Relaxed surfaces of AgAlSTe (I212121)

Miller indices refer to the conventional cell with roughly a = 6.0 Å, b = 6.0 Å, c = 11.3 Å. A slab's termination, or an adsorbate's site, needn't be the most stable one. Unless it was free, the lattice is the bulk crystal's, which may come from another functional.

A (101) slab (6 Ag, 6 Al, 6 S and 6 Te atoms), relaxed in r2SCAN with the first 10 atoms held:
24
Lattice="5.8905 0 0 -2.9453 6.3681 0 0 0 29.6598" pbc="T T F"
Ag -1.473 3.337 11.525
S 2.945 1.46 12.668
Al 1.473 6.15 13.121
Te 0.077 4.041 13.731
Al 1.473 1.931 14.341
S 0 0.253 14.795
Ag -1.473 4.744 15.938
Te 2.868 2.489 16.465
Ag 4.418 0.234 16.992
S 0 4.725 18.135
S 3.022 4.263 7.445
Te 3.018 0.445 7.888
Al 4.1 2.685 8.479
Al 1.465 4.852 8.914
S 0.139 3.047 9.532
Ag 1.922 1.178 10.299
Te 2.864 5.604 10.998
Al 1.445 3.041 18.561
Te 0.107 0.885 19.191
Al -1.363 5.188 19.927
S 3.045 3.42 20.149
Ag 3.904 1.059 20.959
Ag 1.495 4.557 21.576
Te -0.67 5.765 22.368

A (110) slab (6 Ag, 6 Al, 6 S and 6 Te atoms), relaxed in r2SCAN with the first 8 atoms held:
24
Lattice="7.0162 0 0 -1.7269 6.8004 0 0 0 25.441" pbc="T T F"
S 4.142 0.815 11.499
Ag 6.464 2.06 11.737
Al 2.224 5.358 11.737
S 0.083 4.617 11.975
Te 3.553 4.568 13.83
Te 0.844 1.085 13.942
Ag 3.541 1.782 13.886
Al -0.963 5.285 13.886
S -0.417 4.07 7.065
S 4.248 1.084 7.714
Ag 1.556 5.327 7.901
Al 6.186 2.167 7.975
Te 0.728 0.812 9.511
Ag -0.883 4.721 9.505
Al 3.193 1.663 9.607
Te 3.358 4.267 9.675
S 0.024 4.394 15.722
Al -0.288 2.156 16.06
S 4.601 1.317 16.207
Ag 2.749 5.27 16.404
Al 3.241 2.547 17.503
Ag -1.241 5.624 17.509
Te 0.997 1.458 18.213
Te 3.664 4.6 18.883
